Relaxed crystal structures

KGdO2 (R-3m), relaxed in PBE:
{"group": "R-3m", "cell": {"a": 3.542, "c": 18.805}, "sites": [["K", "3a", 0, 0, 0], ["Gd", "3b", 0, 0, 0.5], ["O", "6c", 0, 0, 0.2292]]}

NaGdO2 (R-3m), relaxed in PBE:
{"group": "R-3m", "cell": {"a": 3.485, "c": 16.814}, "sites": [["Na", "3a", 0, 0, 0], ["Gd", "3b", 0, 0, 0.5], ["O", "6c", 0, 0, 0.2376]]}

Gd2CS (R-3m), relaxed in PBE:
{"group": "R-3m", "cell": {"a": 3.766, "c": 19.31}, "sites": [["S", "3a", 0, 0, 0], ["C", "3b", 0, 0, 0.5], ["Gd", "6c", 0, 0, 0.2378]]}

EuCN2 (R-3m), relaxed in PBE:
{"group": "R-3m", "cell": {"a": 3.915, "c": 15.165}, "sites": [["C", "3a", 0, 0, 0], ["Eu", "3b", 0, 0, 0.5], ["N", "6c", 0, 0, 0.0818]]}

GdO2H (R-3m), relaxed in PBE:
{"group": "R-3m", "cell": {"a": 3.604, "c": 13.814}, "sites": [["H", "3a", 0, 0, 0], ["Gd", "3b", 0, 0, 0.5], ["O", "6c", 0, 0, 0.0886]]}

GdYN2 (R-3m), relaxed in PBE:
{"group": "R-3m", "cell": {"a": 3.496, "c": 17.141}, "sites": [["Y", "3a", 0, 0, 0], ["Gd", "3b", 0, 0, 0.5], ["N", "6c", 0, 0, 0.251]]}

NaFeO2 (R-3m), relaxed in PBE:
{"group": "R-3m", "cell": {"a": 3.055, "c": 16.116}, "sites": [["Na", "3a", 0, 0, 0], ["Fe", "3b", 0, 0, 0.5], ["O", "6c", 0, 0, 0.2332]]}

GdCuO2 (R-3m), relaxed in PBE:
{"group": "R-3m", "cell": {"a": 3.637, "c": 17.124}, "sites": [["Cu", "3a", 0, 0, 0], ["Gd", "3b", 0, 0, 0.5], ["O", "6c", 0, 0, 0.1064]]}

GdBN2 (R-3m), relaxed in PBE:
{"group": "R-3m", "cell": {"a": 3.704, "c": 15.043}, "sites": [["B", "3a", 0, 0, 0], ["Gd", "3b", 0, 0, 0.5], ["N", "6c", 0, 0, 0.0893]]}
